Relaxed point defects in InGaS2 (Cmc21)

Each is one defect in a periodic cell, named by the atoms that it adds and removes. Nearby atoms may have rearranged, and its site needn't be the most stable one. Unless it was free, the lattice is the bulk crystal's, which may come from another functional.

S in place of one Ga atom (Ga17In18S37, charge +3), loosely relaxed in r2SCAN+rVV10:
72
Lattice="5.5751 9.6532 0 5.5751 -9.6532 0 0 0 -16.0074" pbc="T T T"
In 5.63 -7.589 -15.098
S 2.159 0.885 -14.582
S 9.101 0.896 -14.555
S 5.62 -5.203 -14.495
S 3.67 -2.265 -14.385
S 7.589 -2.268 -14.373
S 5.624 1.112 -14.399
S 3.7 4.194 -14.446
S 7.548 4.194 -14.442
S 5.628 7.543 -14.433
Ga 3.737 -4.38 -13.422
Ga 7.512 -4.385 -13.422
Ga 1.889 -1.123 -13.438
Ga 9.372 -1.125 -13.431
Ga 3.763 2.116 -13.438
Ga 7.483 2.119 -13.43
In 5.627 -1.14 -13.207
In 5.622 5.312 -13.185
In 3.704 -4.353 -10.798
In 7.548 -4.357 -10.8
In 1.882 -1.181 -10.811
In 9.381 -1.174 -10.808
In 3.809 2.137 -10.808
In 7.443 2.14 -10.801
Ga 5.632 -1.136 -10.591
Ga 5.628 5.312 -10.531
S 5.621 -7.553 -10.391
S 3.841 -2.166 -9.539
S 7.423 -2.166 -9.544
S 5.627 0.931 -9.522
S 1.657 1.164 -9.458
S 9.586 1.161 -9.454
S 3.845 4.267 -9.489
S 7.408 4.271 -9.483
S 5.63 7.385 -9.488
S 5.625 -5.675 -9.449
S 7.448 -4.189 -6.451
S 1.899 -0.969 -6.469
S 9.148 -0.965 -6.463
S 3.591 2.24 -6.456
S 5.523 -7.533 -6.39
S 3.599 -4.189 -6.436
S 5.519 -1.097 -6.441
S 7.462 2.247 -6.446
S 5.525 5.33 -6.446
Ga 3.666 -2.082 -5.422
Ga 7.372 -2.082 -5.43
Ga 1.826 1.121 -5.449
Ga 9.22 1.123 -5.435
Ga 3.66 4.347 -5.441
Ga 7.384 4.354 -5.427
In 5.527 -5.287 -5.192
In 5.526 1.132 -5.197
In 5.525 7.572 -5.232
In 3.668 -2.089 -2.793
In 7.374 -2.085 -2.8
In 1.913 1.066 -2.841
In 9.142 1.072 -2.822
In 3.673 4.354 -2.824
In 7.377 4.351 -2.812
Ga 5.525 -5.199 -2.566
Ga 5.523 1.132 -2.556
Ga 5.524 7.563 -2.6
S 5.538 -7.387 -1.622
S 5.523 5.502 -1.563
S 3.721 -4.275 -1.524
S 7.334 -4.269 -1.535
S 1.727 -1.061 -1.542
S 9.321 -1.068 -1.546
S 5.523 -0.938 -1.535
S 3.735 2.178 -1.539
S 7.31 2.176 -1.531

S in place of one Ga atom (Ga17In18S37, charge +1), loosely relaxed in r2SCAN+rVV10:
72
Lattice="5.5751 9.6532 0 5.5751 -9.6532 0 0 0 -16.0074" pbc="T T T"
S 3.644 4.322 -14.663
S 7.517 -2.154 -14.559
S 5.577 -5.288 -14.541
S 3.66 -2.233 -14.506
S 9.177 1.058 -14.461
S 7.502 4.238 -14.507
S 5.571 7.618 -14.531
S 2.192 1.022 -14.274
S 5.38 1.158 -14.297
Ga 7.536 -4.317 -13.637
Ga 3.725 -4.332 -13.499
Ga 1.857 -1.193 -13.48
Ga 9.285 -1.084 -13.496
Ga 7.428 2.214 -13.411
In 5.446 5.3 -13.361
In 5.573 -7.439 -13.241
In 5.612 -1.201 -13.233
S 3.763 1.4 -12.965
In 7.423 -4.335 -11.002
In 3.734 -4.308 -10.862
In 1.914 -1.133 -10.883
In 9.308 -1.103 -10.877
In 7.44 2.181 -10.816
Ga 5.615 5.345 -10.728
Ga 5.571 -7.474 -10.612
Ga 5.601 -1.154 -10.615
S 5.602 7.396 -9.656
S 5.612 -5.43 -9.6
S 7.399 -2.183 -9.637
S 3.807 -2.132 -9.578
S 9.371 1.1 -9.628
S 7.36 4.348 -9.593
S 3.777 4.485 -9.563
S 5.783 0.868 -9.456
S 1.633 0.98 -9.508
In 3.733 2.123 -9.123
S 5.551 -7.556 -6.499
S 3.615 -4.212 -6.487
S 7.494 -4.208 -6.495
S 5.548 -1.135 -6.49
S 1.931 -1.005 -6.509
S 9.189 -0.989 -6.509
S 3.631 2.224 -6.469
S 7.499 2.237 -6.504
S 5.567 5.315 -6.489
Ga 3.694 -2.12 -5.455
Ga 7.42 -2.103 -5.476
Ga 1.782 1.067 -5.481
Ga 9.267 1.105 -5.479
Ga 7.42 4.33 -5.455
Ga 3.704 4.406 -5.451
In 5.553 -5.319 -5.252
In 5.551 7.557 -5.264
In 5.637 1.067 -5.237
In 7.415 -2.098 -2.852
In 1.844 1.116 -2.861
In 9.272 1.113 -2.851
In 3.697 -2.111 -2.835
In 3.701 4.335 -2.821
In 7.416 4.33 -2.839
Ga 5.549 -5.325 -2.626
Ga 5.562 1.111 -2.607
Ga 5.556 7.557 -2.627
S 5.565 -7.399 -1.607
S 3.769 -4.296 -1.595
S 7.334 -4.285 -1.618
S 1.768 -1.057 -1.604
S 9.346 -1.068 -1.606
S 5.556 -0.954 -1.593
S 3.769 2.136 -1.613
S 7.344 2.141 -1.589
S 5.566 5.49 -1.606

S in place of one Ga atom (Ga17In18S37, charge +2, atomic moments summing to 0.7 μB), loosely relaxed in r2SCAN+rVV10:
72
Lattice="5.5751 9.6532 0 5.5751 -9.6532 0 0 0 -16.0074" pbc="T T T"
In 5.602 -7.54 -15.01
S 2.13 0.909 -14.58
S 9.072 0.92 -14.558
S 5.598 7.565 -14.454
S 5.592 -5.17 -14.422
S 3.65 -2.243 -14.401
S 7.546 -2.244 -14.396
S 5.596 1.15 -14.404
S 3.651 4.239 -14.447
S 7.534 4.237 -14.441
Ga 1.865 -1.118 -13.438
Ga 9.334 -1.121 -13.435
Ga 3.734 2.159 -13.443
Ga 7.456 2.161 -13.432
Ga 3.689 -4.327 -13.341
Ga 7.499 -4.327 -13.342
In 5.597 -1.11 -13.205
In 5.591 5.337 -13.192
In 1.874 -1.163 -10.825
In 9.318 -1.167 -10.824
In 3.746 2.186 -10.825
In 7.441 2.185 -10.813
S 5.583 -7.863 -10.738
In 3.76 -4.307 -10.715
In 7.428 -4.308 -10.715
Ga 5.599 -1.08 -10.58
Ga 5.605 5.321 -10.541
S 5.592 1.004 -9.556
S 1.609 1.136 -9.603
S 9.568 1.118 -9.599
S 3.804 -2.077 -9.521
S 7.387 -2.078 -9.517
S 3.811 4.304 -9.505
S 7.388 4.302 -9.493
S 5.597 7.4 -9.53
S 5.594 -5.391 -9.425
S 5.558 -7.573 -6.405
S 3.626 -4.214 -6.434
S 7.486 -4.215 -6.433
S 5.555 -1.131 -6.426
S 1.924 -0.998 -6.443
S 9.188 -0.992 -6.438
S 3.615 2.213 -6.441
S 7.498 2.212 -6.439
S 5.558 5.296 -6.437
Ga 3.697 -2.113 -5.414
Ga 7.411 -2.111 -5.414
Ga 1.848 1.095 -5.429
Ga 9.266 1.1 -5.421
Ga 3.693 4.32 -5.427
Ga 7.42 4.321 -5.426
In 5.555 -5.33 -5.208
In 5.556 1.102 -5.198
In 5.556 7.534 -5.218
In 3.705 -2.117 -2.787
In 7.402 -2.118 -2.787
In 1.922 1.048 -2.814
In 9.191 1.051 -2.805
In 3.703 4.323 -2.811
In 7.406 4.321 -2.81
Ga 5.552 -5.238 -2.577
Ga 5.553 1.097 -2.558
Ga 5.556 7.526 -2.59
S 5.562 -7.399 -1.582
S 5.555 5.468 -1.551
S 3.753 -4.305 -1.528
S 7.355 -4.306 -1.532
S 1.76 -1.096 -1.537
S 9.351 -1.1 -1.54
S 5.554 -0.965 -1.523
S 3.77 2.145 -1.535
S 7.337 2.145 -1.534

S in place of one In atom (Ga18In17S37, charge +1), relaxed in r2SCAN+rVV10:
72
Lattice="5.5751 9.6532 0 5.5751 -9.6532 0 0 0 -16.0074" pbc="T T T"
S 5.594 -5.268 -14.594
S 3.648 -2.192 -14.521
S 7.53 -2.206 -14.512
S 3.642 4.21 -14.495
S 7.553 4.205 -14.494
S 5.593 7.496 -14.496
S 5.582 1.167 -14.434
S 1.627 1.033 -14.265
S 9.527 0.993 -14.265
Ga 3.844 -4.354 -13.553
Ga 7.343 -4.362 -13.552
Ga 1.864 -1.205 -13.457
Ga 9.319 -1.234 -13.437
Ga 3.719 2.208 -13.377
Ga 7.468 2.192 -13.394
In 5.59 -1.121 -13.27
In 5.6 5.286 -13.248
S 5.573 -8.298 -12.982
In 3.73 -4.336 -10.917
In 7.449 -4.338 -10.916
In 1.852 -1.155 -10.847
In 9.338 -1.166 -10.832
In 3.722 2.154 -10.767
In 7.47 2.161 -10.783
Ga 5.592 -1.116 -10.649
Ga 5.599 5.324 -10.606
S 3.814 -2.157 -9.625
S 7.368 -2.157 -9.622
S 5.602 0.961 -9.61
S 3.789 4.336 -9.572
S 7.399 4.331 -9.565
S 5.601 7.379 -9.551
S 5.588 -5.327 -9.457
S 1.914 0.986 -9.461
S 9.264 0.984 -9.469
Ga 5.586 -7.53 -9.137
S 5.565 -7.546 -6.573
S 3.604 -4.189 -6.498
S 7.513 -4.192 -6.495
S 5.562 -1.113 -6.516
S 1.922 -0.998 -6.507
S 9.195 -0.996 -6.511
S 7.48 2.247 -6.524
S 3.637 2.252 -6.519
S 5.561 5.326 -6.494
Ga 3.711 -2.089 -5.479
Ga 7.41 -2.088 -5.478
Ga 1.892 1.102 -5.524
Ga 9.227 1.102 -5.529
Ga 3.71 4.345 -5.467
Ga 7.41 4.342 -5.471
In 5.559 -5.249 -5.269
In 5.559 1.113 -5.272
In 5.556 7.553 -5.251
In 3.702 -2.084 -2.857
In 7.411 -2.08 -2.856
In 1.826 1.14 -2.895
In 9.289 1.141 -2.9
In 3.706 4.344 -2.854
In 7.409 4.345 -2.856
Ga 5.554 -5.312 -2.623
Ga 5.561 1.12 -2.638
Ga 5.554 7.566 -2.622
S 5.556 -7.382 -1.626
S 3.766 -4.275 -1.624
S 7.347 -4.275 -1.629
S 1.769 -1.034 -1.624
S 9.345 -1.031 -1.622
S 5.556 -0.937 -1.6
S 3.76 2.14 -1.625
S 7.361 2.145 -1.627
S 5.558 5.497 -1.599

Ga in place of one S atom (Ga19In18S35, charge +1), relaxed in r2SCAN+rVV10:
72
Lattice="5.5751 9.6532 0 5.5751 -9.6532 0 0 0 -16.0074" pbc="T T T"
S 5.607 -5.307 -14.616
S 7.53 -2.247 -14.469
S 2.011 0.951 -14.502
S 9.217 0.965 -14.525
S 5.589 1.089 -14.54
S 3.661 4.18 -14.501
S 7.52 4.215 -14.484
S 5.601 7.573 -14.476
S 3.659 -2.244 -14.445
Ga 3.781 -4.38 -13.517
Ga 7.439 -4.373 -13.492
Ga 9.306 -1.121 -13.481
Ga 3.772 2.083 -13.476
Ga 7.431 2.086 -13.547
In 5.615 -7.539 -13.412
Ga 1.885 -1.122 -13.434
In 5.568 5.331 -13.276
In 5.603 -1.11 -13.242
In 4.001 -4.452 -10.872
In 9.287 -1.18 -10.852
In 7.396 2.082 -10.944
Ga 5.689 -7.324 -10.795
In 7.217 -4.531 -10.842
In 1.868 -1.12 -10.807
In 3.782 2.09 -10.845
Ga 5.502 5.372 -10.651
Ga 5.601 -1.135 -10.606
S 9.469 1.188 -9.754
S 7.392 4.312 -9.733
S 7.35 -2.267 -9.624
S 3.831 -2.235 -9.617
S 5.633 0.934 -9.564
S 1.763 1.165 -9.643
S 3.743 4.29 -9.624
S 5.572 7.403 -9.555
Ga 3.905 -6.261 -8.255
S 7.522 -4.192 -6.474
S 5.609 -1.087 -6.48
S 1.971 -0.955 -6.485
S 9.237 -0.948 -6.473
S 3.672 2.259 -6.485
S 5.612 5.331 -6.467
S 5.607 -7.523 -6.376
S 3.671 -4.155 -6.372
S 7.588 2.28 -6.446
Ga 7.461 -2.079 -5.459
Ga 3.739 4.357 -5.455
Ga 3.749 -2.004 -5.415
Ga 1.941 1.12 -5.428
Ga 9.316 1.107 -5.375
Ga 7.438 4.381 -5.381
In 5.59 1.132 -5.237
In 5.605 7.577 -5.241
In 5.639 -5.265 -5.132
In 3.741 -2.058 -2.797
In 7.456 -2.084 -2.832
In 1.885 1.136 -2.806
In 9.313 1.132 -2.765
In 3.74 4.359 -2.829
In 7.446 4.363 -2.771
Ga 5.608 1.14 -2.591
Ga 5.6 7.569 -2.6
Ga 5.604 -5.289 -2.52
S 7.408 -4.254 -1.559
S 3.803 -4.246 -1.555
S 9.386 -1.068 -1.571
S 1.801 -1.047 -1.566
S 5.614 -0.925 -1.571
S 3.819 2.172 -1.585
S 7.38 2.172 -1.552
S 5.581 5.51 -1.558
S 5.609 -7.373 -1.547

Ga in place of one S atom (Ga19In18S35, charge +3), relaxed in r2SCAN+rVV10:
72
Lattice="5.5751 9.6532 0 5.5751 -9.6532 0 0 0 -16.0074" pbc="T T T"
S 5.595 -5.301 -14.553
S 2.001 0.987 -14.465
S 9.195 0.992 -14.46
S 5.597 1.137 -14.478
S 3.658 -2.204 -14.412
S 7.536 -2.196 -14.442
S 3.695 4.225 -14.449
S 7.52 4.226 -14.425
S 5.598 7.592 -14.437
Ga 7.447 -4.329 -13.589
Ga 3.763 -4.333 -13.546
In 5.6 -7.533 -13.411
Ga 1.868 -1.09 -13.405
Ga 9.323 -1.097 -13.414
Ga 3.764 2.116 -13.436
Ga 7.431 2.112 -13.428
In 5.603 -1.067 -13.211
In 5.601 5.376 -13.188
In 3.721 -4.279 -10.868
In 7.536 -4.239 -10.928
Ga 5.586 -7.772 -10.781
In 1.867 -1.107 -10.767
In 9.321 -1.103 -10.773
In 3.761 2.137 -10.817
In 7.417 2.133 -10.812
Ga 5.6 -1.073 -10.585
Ga 5.601 5.392 -10.548
S 1.772 1.169 -9.556
S 9.403 1.16 -9.552
S 3.771 4.333 -9.566
S 7.418 4.328 -9.556
S 3.834 -2.155 -9.547
S 7.362 -2.167 -9.545
S 5.588 0.977 -9.531
S 5.592 7.437 -9.486
Ga 5.479 -5.399 -8.173
S 5.561 -1.132 -6.552
S 3.633 2.201 -6.564
S 7.483 2.198 -6.555
S 5.552 -7.441 -6.468
S 3.742 -4.306 -6.465
S 7.372 -4.309 -6.494
S 1.931 -1.006 -6.539
S 9.18 -1.007 -6.526
S 5.56 5.284 -6.543
Ga 3.728 -2.088 -5.51
Ga 7.384 -2.111 -5.509
Ga 1.893 1.099 -5.511
Ga 9.223 1.096 -5.498
Ga 3.71 4.271 -5.521
Ga 7.393 4.266 -5.51
In 5.555 1.09 -5.285
In 5.558 7.527 -5.3
In 5.575 -5.342 -4.928
In 3.708 -2.142 -2.872
In 7.411 -2.148 -2.871
In 1.838 1.099 -2.869
In 9.284 1.101 -2.861
In 3.698 4.303 -2.879
In 7.423 4.302 -2.871
Ga 5.56 1.085 -2.651
Ga 5.563 7.52 -2.675
Ga 5.559 -5.344 -2.334
S 1.776 -1.098 -1.659
S 9.348 -1.101 -1.662
S 5.56 -0.985 -1.636
S 3.776 2.119 -1.636
S 7.345 2.119 -1.633
S 5.561 5.454 -1.65
S 5.564 -7.476 -1.529
S 3.709 -4.285 -1.535
S 7.412 -4.291 -1.534

Ga in place of one S atom (Ga19In18S35, charge -1), relaxed in r2SCAN+rVV10:
72
Lattice="5.5751 9.6532 0 5.5751 -9.6532 0 0 0 -16.0074" pbc="T T T"
S 3.559 -2.107 -14.519
S 7.605 -2.111 -14.529
S 1.988 0.998 -14.475
S 9.163 1.005 -14.485
S 3.805 4.23 -14.492
S 7.354 4.232 -14.493
S 5.574 1.129 -14.384
S 5.58 7.623 -14.368
Ga 5.586 -5.302 -14.228
Ga 3.588 -4.261 -13.662
Ga 7.579 -4.254 -13.645
Ga 1.881 -1.029 -13.392
Ga 9.28 -1.026 -13.401
Ga 3.705 2.156 -13.433
Ga 7.444 2.155 -13.437
In 5.584 -1.175 -13.272
In 5.577 -7.623 -13.236
In 5.581 5.382 -13.133
In 3.684 -4.323 -10.984
In 7.503 -4.317 -10.973
In 1.903 -1.091 -10.775
In 9.271 -1.085 -10.78
In 3.689 2.134 -10.81
In 7.476 2.127 -10.811
Ga 5.586 -7.675 -10.617
Ga 5.588 -1.156 -10.631
Ga 5.59 5.324 -10.525
S 5.59 -5.492 -9.763
S 3.822 -2.19 -9.578
S 7.353 -2.181 -9.571
S 5.581 0.94 -9.636
S 1.824 1.073 -9.482
S 9.345 1.074 -9.48
S 3.782 4.306 -9.539
S 7.399 4.306 -9.546
S 5.584 7.42 -9.549
S 5.575 -7.58 -6.456
S 3.626 -4.227 -6.459
S 7.515 -4.227 -6.461
S 1.942 -1.01 -6.452
S 5.573 -1.15 -6.441
S 9.2 -1.008 -6.446
S 3.631 2.216 -6.443
S 7.511 2.212 -6.447
S 5.57 5.288 -6.446
Ga 3.71 -2.132 -5.428
Ga 7.432 -2.133 -5.427
Ga 1.855 1.092 -5.435
Ga 9.289 1.096 -5.435
Ga 3.708 4.315 -5.424
Ga 7.43 4.314 -5.428
In 5.571 -5.339 -5.246
In 5.571 1.092 -5.224
In 5.573 7.528 -5.234
In 3.709 -2.124 -2.804
In 7.428 -2.123 -2.802
In 1.852 1.096 -2.81
In 9.286 1.099 -2.811
In 3.714 4.314 -2.8
In 7.425 4.313 -2.804
Ga 5.567 -5.341 -2.615
Ga 5.569 1.091 -2.594
Ga 5.572 7.528 -2.608
S 5.57 -7.394 -1.559
S 3.793 -4.317 -1.556
S 7.344 -4.318 -1.556
S 1.773 -1.091 -1.574
S 9.37 -1.091 -1.578
S 5.568 -0.974 -1.562
S 3.786 2.123 -1.567
S 7.352 2.125 -1.568
S 5.57 5.471 -1.564

Ga in place of one S atom (Ga19In18S35, charge -3), loosely relaxed in r2SCAN+rVV10:
72
Lattice="5.5751 9.6532 0 5.5751 -9.6532 0 0 0 -16.0074" pbc="T T T"
Ga 5.619 -5.542 -14.825
S 3.612 -2.223 -14.508
S 7.595 -2.223 -14.51
S 3.823 4.132 -14.484
S 7.396 4.132 -14.5
S 1.999 0.895 -14.417
S 9.187 0.896 -14.426
S 5.593 1.038 -14.438
S 5.6 7.534 -14.388
Ga 3.776 -4.48 -13.769
Ga 7.448 -4.466 -13.763
Ga 3.746 2.05 -13.451
Ga 7.442 2.055 -13.459
Ga 1.919 -1.153 -13.405
Ga 9.286 -1.151 -13.404
In 5.602 -1.234 -13.293
In 5.592 -7.552 -13.213
In 5.618 5.289 -13.176
In 3.75 -4.416 -11.068
In 7.444 -4.416 -11.068
In 1.915 -1.186 -10.793
In 9.287 -1.181 -10.792
In 3.733 2.047 -10.828
In 7.47 2.053 -10.832
Ga 5.601 -1.204 -10.657
Ga 5.601 -7.72 -10.612
Ga 5.603 5.261 -10.573
S 5.601 -5.555 -9.713
S 3.848 -2.275 -9.622
S 7.354 -2.271 -9.623
S 5.604 0.869 -9.61
S 3.775 4.251 -9.614
S 7.424 4.251 -9.605
S 5.601 7.337 -9.555
S 1.857 0.99 -9.512
S 9.341 0.992 -9.511
S 5.541 -1.066 -6.488
S 1.895 -0.974 -6.474
S 9.184 -0.992 -6.504
S 3.621 2.298 -6.513
S 7.448 2.292 -6.532
S 5.541 5.367 -6.456
S 5.54 -7.537 -6.368
S 3.65 -4.197 -6.386
S 7.429 -4.2 -6.387
Ga 3.684 -2.052 -5.469
Ga 7.398 -2.054 -5.476
Ga 7.393 4.353 -5.457
Ga 9.163 1.125 -5.378
Ga 3.687 4.36 -5.445
Ga 1.902 1.147 -5.35
In 5.537 1.187 -5.243
In 5.536 7.597 -5.216
In 5.539 -5.367 -5.058
In 3.671 -1.901 -2.873
In 7.435 -1.905 -2.876
In 9.641 1.218 -2.754
In 3.671 4.368 -2.826
In 7.424 4.359 -2.833
In 1.429 1.243 -2.719
Ga 5.556 1.231 -2.603
Ga 5.547 7.573 -2.574
Ga 5.544 -5.167 -2.38
S 3.676 -4.065 -1.612
S 7.409 -4.064 -1.608
S 1.739 -1.015 -1.564
S 9.359 -1.021 -1.563
S 5.553 -0.844 -1.592
S 3.684 2.18 -1.631
S 7.432 2.176 -1.631
S 5.55 5.491 -1.584
S 5.567 -6.802 -0.789

Ga in place of one S atom (Ga19In18S35, charge +2, atomic moments summing to 0.6 μB), relaxed in r2SCAN+rVV10:
72
Lattice="5.5751 9.6532 0 5.5751 -9.6532 0 0 0 -16.0074" pbc="T T T"
S 5.592 -5.309 -14.588
S 1.999 0.96 -14.482
S 9.205 0.954 -14.497
S 5.577 1.089 -14.528
S 7.523 4.205 -14.472
S 5.6 7.567 -14.453
S 3.652 -2.239 -14.421
S 7.529 -2.238 -14.439
S 3.678 4.188 -14.448
Ga 3.762 -4.369 -13.507
Ga 7.432 -4.369 -13.544
Ga 7.418 2.078 -13.524
In 5.599 -7.542 -13.421
Ga 1.874 -1.115 -13.414
Ga 9.318 -1.128 -13.436
Ga 3.767 2.073 -13.447
In 5.592 -1.1 -13.219
In 5.606 5.337 -13.233
In 7.279 -4.443 -10.863
In 7.361 2.068 -10.922
Ga 5.613 -7.455 -10.785
In 3.978 -4.455 -10.847
In 9.288 -1.196 -10.805
In 1.855 -1.128 -10.784
In 3.759 2.09 -10.822
Ga 5.581 -1.124 -10.586
Ga 5.53 5.371 -10.602
S 9.403 1.15 -9.683
S 7.406 4.281 -9.676
S 3.819 -2.237 -9.598
S 7.333 -2.248 -9.588
S 1.73 1.175 -9.614
S 3.736 4.302 -9.622
S 5.598 0.936 -9.532
S 5.576 7.396 -9.508
Ga 3.943 -6.242 -8.258
S 7.528 -4.189 -6.496
S 5.622 -1.084 -6.507
S 1.971 -0.956 -6.523
S 9.241 -0.944 -6.486
S 3.678 2.272 -6.526
S 7.65 2.311 -6.501
S 5.622 5.334 -6.483
S 5.59 -7.495 -6.404
S 3.688 -4.192 -6.403
Ga 7.47 -2.081 -5.47
Ga 3.756 -2.006 -5.47
Ga 1.951 1.126 -5.481
Ga 3.743 4.366 -5.474
Ga 9.325 1.105 -5.383
Ga 7.441 4.384 -5.39
In 5.606 1.15 -5.291
In 5.609 7.58 -5.253
In 5.664 -5.252 -5.123
In 1.889 1.137 -2.85
In 3.74 -2.076 -2.843
In 7.47 -2.091 -2.845
In 9.314 1.129 -2.772
In 3.741 4.366 -2.849
In 7.453 4.359 -2.78
Ga 5.623 1.15 -2.631
Ga 5.601 7.572 -2.613
Ga 5.612 -5.286 -2.514
S 5.621 -7.382 -1.567
S 7.416 -4.255 -1.552
S 3.806 -4.242 -1.562
S 9.39 -1.068 -1.575
S 1.815 -1.044 -1.603
S 5.607 -0.92 -1.627
S 3.827 2.169 -1.624
S 7.38 2.169 -1.563
S 5.587 5.511 -1.576

Ga in place of one S atom (Ga19In18S35, charge -2, atomic moments summing to 0.5 μB), loosely relaxed in r2SCAN+rVV10:
72
Lattice="5.5751 9.6532 0 5.5751 -9.6532 0 0 0 -16.0074" pbc="T T T"
Ga 5.624 -5.597 -14.842
S 3.617 -2.239 -14.53
S 7.607 -2.244 -14.533
S 2.024 0.876 -14.456
S 9.182 0.871 -14.463
S 3.853 4.115 -14.509
S 7.38 4.115 -14.512
S 5.603 1.014 -14.438
S 5.609 7.518 -14.406
Ga 3.773 -4.493 -13.827
Ga 7.467 -4.489 -13.811
Ga 3.757 2.041 -13.464
Ga 7.454 2.04 -13.47
Ga 1.92 -1.166 -13.419
Ga 9.302 -1.169 -13.417
In 5.601 -7.617 -13.262
In 5.612 -1.266 -13.299
In 5.618 5.284 -13.171
In 3.774 -4.451 -11.115
In 7.467 -4.451 -11.102
In 1.922 -1.192 -10.807
In 9.309 -1.193 -10.803
In 3.737 2.034 -10.839
In 7.49 2.031 -10.845
Ga 5.615 -7.741 -10.65
Ga 5.62 -1.229 -10.664
Ga 5.62 5.257 -10.568
S 5.617 -5.585 -9.757
S 3.857 -2.311 -9.661
S 7.376 -2.309 -9.65
S 5.613 0.851 -9.626
S 3.788 4.237 -9.623
S 7.451 4.237 -9.63
S 5.617 7.333 -9.55
S 1.857 0.979 -9.524
S 9.368 0.979 -9.525
S 5.529 -1.042 -6.453
S 7.472 2.314 -6.456
S 5.532 -7.484 -6.406
S 7.445 -4.151 -6.39
S 3.614 -4.145 -6.388
S 1.892 -0.909 -6.407
S 9.172 -0.919 -6.42
S 3.583 2.314 -6.439
S 5.529 5.391 -6.43
Ga 3.679 -2.022 -5.414
Ga 7.382 -2.022 -5.422
Ga 1.82 1.203 -5.352
Ga 9.23 1.195 -5.368
Ga 3.676 4.4 -5.408
Ga 7.382 4.398 -5.416
In 5.534 1.199 -5.216
In 5.531 7.623 -5.186
In 5.529 -5.291 -5.127
In 3.655 -1.933 -2.807
In 7.411 -1.936 -2.813
In 3.674 4.411 -2.788
In 7.382 4.404 -2.797
In 1.594 1.268 -2.692
In 9.473 1.263 -2.712
Ga 5.536 1.212 -2.587
Ga 5.531 7.615 -2.555
Ga 5.534 -5.183 -2.478
S 3.7 -4.123 -1.575
S 7.355 -4.117 -1.56
S 5.536 -0.845 -1.551
S 3.717 2.214 -1.584
S 7.362 2.21 -1.589
S 1.719 -0.977 -1.532
S 9.344 -0.977 -1.54
S 5.533 5.548 -1.533
S 5.547 -7.01 -1.068

Ga in place of one In atom (Ga19In17S36, charge +2), relaxed in r2SCAN+rVV10:
72
Lattice="5.5751 9.6532 0 5.5751 -9.6532 0 0 0 -16.0074" pbc="T T T"
Ga 3.727 2.121 -14.952
S 1.814 0.967 -14.581
S 5.697 1.072 -14.563
S 3.65 4.352 -14.584
S 5.56 -5.288 -14.458
S 3.652 -2.206 -14.458
S 7.527 4.234 -14.459
S 7.494 -2.207 -14.399
S 9.236 1.024 -14.416
S 5.583 7.556 -14.389
Ga 1.889 -1.097 -13.451
Ga 3.717 -4.301 -13.422
Ga 7.412 -4.33 -13.446
Ga 9.291 -1.09 -13.407
Ga 7.454 2.155 -13.435
In 5.601 -7.49 -13.19
In 5.541 -1.08 -13.183
In 5.591 5.292 -13.198
In 7.423 -4.358 -10.819
In 3.719 -4.297 -10.79
In 1.912 -1.068 -10.825
In 9.3 -1.09 -10.802
In 7.413 2.154 -10.805
Ga 5.591 -7.465 -10.551
Ga 5.616 5.295 -10.565
Ga 5.527 -1.085 -10.547
S 7.348 -2.134 -9.594
S 9.373 1.11 -9.57
S 5.605 7.396 -9.602
S 5.573 -5.427 -9.51
S 3.771 -2.123 -9.518
S 7.387 4.303 -9.519
S 3.781 4.353 -9.454
S 5.631 0.969 -9.412
S 1.749 1.07 -9.443
Ga 3.715 2.128 -9.072
S 3.622 -4.224 -6.461
S 9.197 -1.009 -6.474
S 3.642 2.201 -6.517
S 5.56 -7.575 -6.436
S 7.502 -4.226 -6.443
S 5.568 -1.14 -6.419
S 1.933 -1.023 -6.446
S 7.507 2.206 -6.425
S 5.582 5.297 -6.44
Ga 1.82 1.066 -5.462
Ga 3.717 4.351 -5.458
Ga 3.707 -2.14 -5.415
Ga 7.443 -2.119 -5.423
Ga 9.283 1.069 -5.422
Ga 7.441 4.315 -5.415
In 5.549 -5.329 -5.213
In 5.608 1.072 -5.184
In 5.546 7.541 -5.217
In 3.712 -2.149 -2.807
In 7.448 -2.119 -2.798
In 1.818 1.074 -2.811
In 9.29 1.071 -2.797
In 3.706 4.342 -2.807
In 7.447 4.317 -2.805
Ga 5.55 -5.337 -2.593
Ga 5.555 7.529 -2.582
Ga 5.606 1.067 -2.523
S 5.572 -7.407 -1.565
S 7.35 -4.317 -1.572
S 1.784 -1.098 -1.572
S 5.572 5.451 -1.569
S 3.785 -4.314 -1.533
S 9.364 -1.099 -1.523
S 5.568 -0.996 -1.546
S 3.776 2.12 -1.475
S 7.371 2.131 -1.546
